Relaxed structures: Pd3Sn2S2

One point defect at a time was put into Pd3Sn2S2: Sn-on-S antisite; Sn vacancy; Sn interstitial. The perfect cell has 28 atoms. Its lattice was held, and the atoms relaxed.

Pd3Sn2S2 (I213), relaxed in r2SCAN+D3(BJ):
{"group": "I2_13", "cell": {"a": 8.148}, "sites": [["Pd", "12b", 0, 0.25, 0.2863], ["S", "8a", 0.2163, 0.2837, 0.7163], ["Sn", "8a", 0.002, 0.498, 0.502]]}

A neutral Sn-on-S antisite in Pd3Sn2S2 (I213), 28-atom cell, relaxed in r2SCAN:
{"group": "R3", "cell": {"a": 11.625, "c": 14.238}, "sites": [["Pd", "9b", 0.1064, 0.6793, 0.4268], ["Pd", "9b", 0.1101, 0.6801, 0.9324], ["Pd", "9b", 0.1693, 0.0772, 0.079], ["Pd", "9b", 0.1803, 0.0676, 0.5715], ["S", "3a", 0, 0, 0.4696], ["S", "9b", 0.0233, 0.4787, 0.0116], ["S", "9b", 0.0241, 0.4821, 0.5132], ["Sn", "3a", 0, 0, 0.245], ["Sn", "3a", 0, 0, 0.7317], ["Sn", "3a", 0, 0, 0.9361], ["Sn", "9b", 0.0064, 0.4991, 0.7518], ["Sn", "9b", 0.1667, 0.8284, 0.5861]]}

A neutral Sn-on-S antisite in Pd3Sn2S2 (I213), 28-atom cell, relaxed in PBEsol:
{"group": "R3", "cell": {"a": 11.468, "c": 14.045}, "sites": [["Pd", "9b", 0.1, 0.6762, 0.4237], ["Pd", "9b", 0.1062, 0.6804, 0.9303], ["Pd", "9b", 0.1696, 0.0805, 0.0824], ["Pd", "9b", 0.1795, 0.0704, 0.5723], ["S", "3a", 0, 0, 0.467], ["S", "9b", 0.0254, 0.4786, 0.0116], ["S", "9b", 0.0284, 0.4811, 0.5134], ["Sn", "3a", 0, 0, 0.2504], ["Sn", "3a", 0, 0, 0.7303], ["Sn", "3a", 0, 0, 0.9359], ["Sn", "9b", 0.0074, 0.4991, 0.7521], ["Sn", "9b", 0.1627, 0.827, 0.5863]]}

A neutral Sn-on-S antisite in Pd3Sn2S2 (I213), 28-atom cell, relaxed in r2SCAN+D3(BJ):
{"group": "R3", "cell": {"a": 11.523, "c": 14.113}, "sites": [["Pd", "9b", 0.105, 0.6783, 0.4265], ["Pd", "9b", 0.1093, 0.6801, 0.9322], ["Pd", "9b", 0.1698, 0.0786, 0.0792], ["Pd", "9b", 0.1799, 0.0682, 0.5713], ["S", "3a", 0, 0, 0.4668], ["S", "9b", 0.024, 0.4774, 0.0121], ["S", "9b", 0.0257, 0.4803, 0.5142], ["Sn", "3a", 0, 0, 0.2472], ["Sn", "3a", 0, 0, 0.731], ["Sn", "3a", 0, 0, 0.9353], ["Sn", "9b", 0.0067, 0.4988, 0.7516], ["Sn", "9b", 0.166, 0.8283, 0.5861]]}

A neutral Sn vacancy in Pd3Sn2S2 (I213), 28-atom cell, relaxed in r2SCAN (doubtful: the cells may differ in a second way, such as a distortion that only some of them made, so their differences needn't come from the stated change):
{"group": "R3", "cell": {"a": 11.625, "c": 14.238}, "sites": [["Pd", "9b", 0.0994, 0.6779, 0.9299], ["Pd", "9b", 0.1124, 0.6828, 0.4304], ["Pd", "9b", 0.1777, 0.0653, 0.5685], ["Pd", "9b", 0.1805, 0.0689, 0.0686], ["S", "3a", 0, 0, 0.466], ["S", "3a", 0, 0, 0.9703], ["S", "9b", 0.0171, 0.4801, 0.5101], ["S", "9b", 0.0209, 0.4768, 0.0087], ["Sn", "3a", 0, 0, 0.7749], ["Sn", "9b", 0.0089, 0.5224, 0.2559], ["Sn", "9b", 0.1538, 0.3486, 0.0744]]}

A neutral Sn vacancy in Pd3Sn2S2 (I213), 28-atom cell, relaxed in PBEsol (doubtful: this method may have relaxed the cell to another structure than the given one):
{"group": "R3", "cell": {"a": 11.468, "c": 14.045}, "sites": [["Pd", "9b", 0.0869, 0.6765, 0.9255], ["Pd", "9b", 0.1075, 0.6796, 0.4274], ["Pd", "9b", 0.1754, 0.0708, 0.5734], ["Pd", "9b", 0.1776, 0.0703, 0.0738], ["S", "3a", 0, 0, 0.465], ["S", "3a", 0, 0, 0.9696], ["S", "9b", 0.0217, 0.4783, 0.5111], ["S", "9b", 0.0264, 0.4802, 0.0091], ["Sn", "3a", 0, 0, 0.7501], ["Sn", "9b", 0.1628, 0.8293, 0.084], ["Sn", "9b", 0.166, 0.3344, 0.5845]]}

A neutral Sn vacancy in Pd3Sn2S2 (I213), 28-atom cell, relaxed in r2SCAN+D3(BJ) (doubtful: the cells may differ in a second way, such as a distortion that only some of them made, so their differences needn't come from the stated change):
{"group": "R3", "cell": {"a": 11.523, "c": 14.113}, "sites": [["Pd", "9b", 0.1001, 0.6774, 0.9289], ["Pd", "9b", 0.1112, 0.6828, 0.429], ["Pd", "9b", 0.1775, 0.0664, 0.5705], ["Pd", "9b", 0.1792, 0.0695, 0.0697], ["S", "3a", 0, 0, 0.4653], ["S", "3a", 0, 0, 0.968], ["S", "9b", 0.0188, 0.4791, 0.5104], ["S", "9b", 0.0244, 0.4763, 0.0094], ["Sn", "3a", 0, 0, 0.7673], ["Sn", "9b", 0.0062, 0.5174, 0.2546], ["Sn", "9b", 0.1588, 0.344, 0.0775]]}

A neutral Sn interstitial in Pd3Sn2S2 (I213), 28-atom cell, relaxed in r2SCAN:
29
Lattice="-8.2202 0 0 0 0 -8.2202 0 -8.2202 0" pbc="T T T"
S -4.211 -3.735 -8.173
Pd -4.041 -6.058 -8.083
S -3.869 -0.162 -8.048
Sn -6.28 -5.933 -6.643
Sn -5.867 -2.335 -6.541
Pd -0.294 -7.957 -6.365
Sn -1.976 -5.891 -6.371
Pd -7.964 -3.907 -6.336
Sn -1.966 -1.88 -6.32
Sn -6.062 -8.102 -4.814
S -4.288 -4.243 -4.618
Pd -4.018 -1.926 -4.589
S -3.615 -7.807 -4.464
Pd -1.992 -4.237 -4.261
S -0.702 -7.725 -4.073
S -7.902 -4.138 -4.024
Pd -0.148 -1.838 -4.026
Pd -7.195 -7.977 -2.508
Pd -4.229 -3.84 -2.318
Sn -2.048 -5.986 -2.23
Sn -2.124 -1.9 -2.21
Pd -3.833 -8.013 -2.129
Sn -6.294 -2.218 -2.143
Sn -5.823 -5.903 -2.025
Pd -8.151 -6.112 -0.505
S -7.888 -3.785 -0.5
S -0.293 -0.225 -0.413
Pd -1.932 -3.649 -0.134
Pd -6.179 -0.36 -0.04

A neutral Sn interstitial in Pd3Sn2S2 (I213), 28-atom cell, relaxed in PBEsol:
29
Lattice="-8.109 0 0 0 0 -8.109 0 -8.109 0" pbc="T T T"
S -4.163 -3.677 -8.054
Pd -3.977 -5.993 -8.04
S -3.811 -0.194 -7.936
Sn -6.154 -5.816 -6.552
Sn -5.834 -2.272 -6.421
Pd -0.227 -7.901 -6.278
Sn -1.953 -5.848 -6.297
Pd -7.897 -3.87 -6.233
Sn -1.956 -1.891 -6.227
Sn -6.003 -7.942 -4.695
S -4.223 -4.217 -4.595
Pd -3.992 -1.897 -4.47
S -3.528 -7.693 -4.423
Pd -1.935 -4.161 -4.21
S -0.772 -7.661 -4.046
Pd -0.058 -1.835 -4.012
S -7.744 -4.125 -3.931
Pd -7.217 -7.824 -2.433
Pd -4.094 -3.819 -2.291
Sn -2.066 -5.888 -2.165
Sn -6.061 -2.078 -2.155
Sn -2.038 -1.884 -2.189
Pd -3.825 -7.96 -2.116
Sn -5.845 -5.731 -2.063
S -7.73 -3.706 -0.496
Pd -8.093 -6.018 -0.441
S -0.342 -0.25 -0.416
Pd -1.889 -3.666 -0.147
Pd -6.118 -0.291 -0.015

A neutral Sn interstitial in Pd3Sn2S2 (I213), 28-atom cell, relaxed in r2SCAN+D3(BJ):
29
Lattice="-8.1479 0 0 0 0 -8.1479 0 -8.1479 0" pbc="T T T"
S -4.181 -3.693 -8.081
Pd -4.006 -6.014 -8.037
S -3.833 -0.187 -7.97
Sn -6.22 -5.869 -6.594
Sn -5.83 -2.319 -6.45
Pd -0.285 -7.909 -6.31
Sn -1.967 -5.855 -6.318
Pd -7.914 -3.88 -6.274
Sn -1.959 -1.876 -6.26
Sn -6.023 -8.008 -4.771
S -4.247 -4.235 -4.599
Pd -3.986 -1.911 -4.521
S -3.581 -7.723 -4.45
Pd -1.954 -4.205 -4.219
S -0.718 -7.653 -4.03
S -7.795 -4.134 -3.963
Pd -0.103 -1.832 -4.003
Pd -7.14 -7.892 -2.469
Pd -4.141 -3.813 -2.293
Sn -2.067 -5.933 -2.19
Sn -2.073 -1.861 -2.189
Pd -3.837 -7.966 -2.122
Sn -5.818 -5.791 -2.051
Sn -6.173 -2.165 -2.143
Pd -8.107 -6.046 -0.49
S -7.789 -3.727 -0.512
S -0.326 -0.236 -0.425
Pd -1.907 -3.625 -0.144
Pd -6.14 -0.357 -0.014
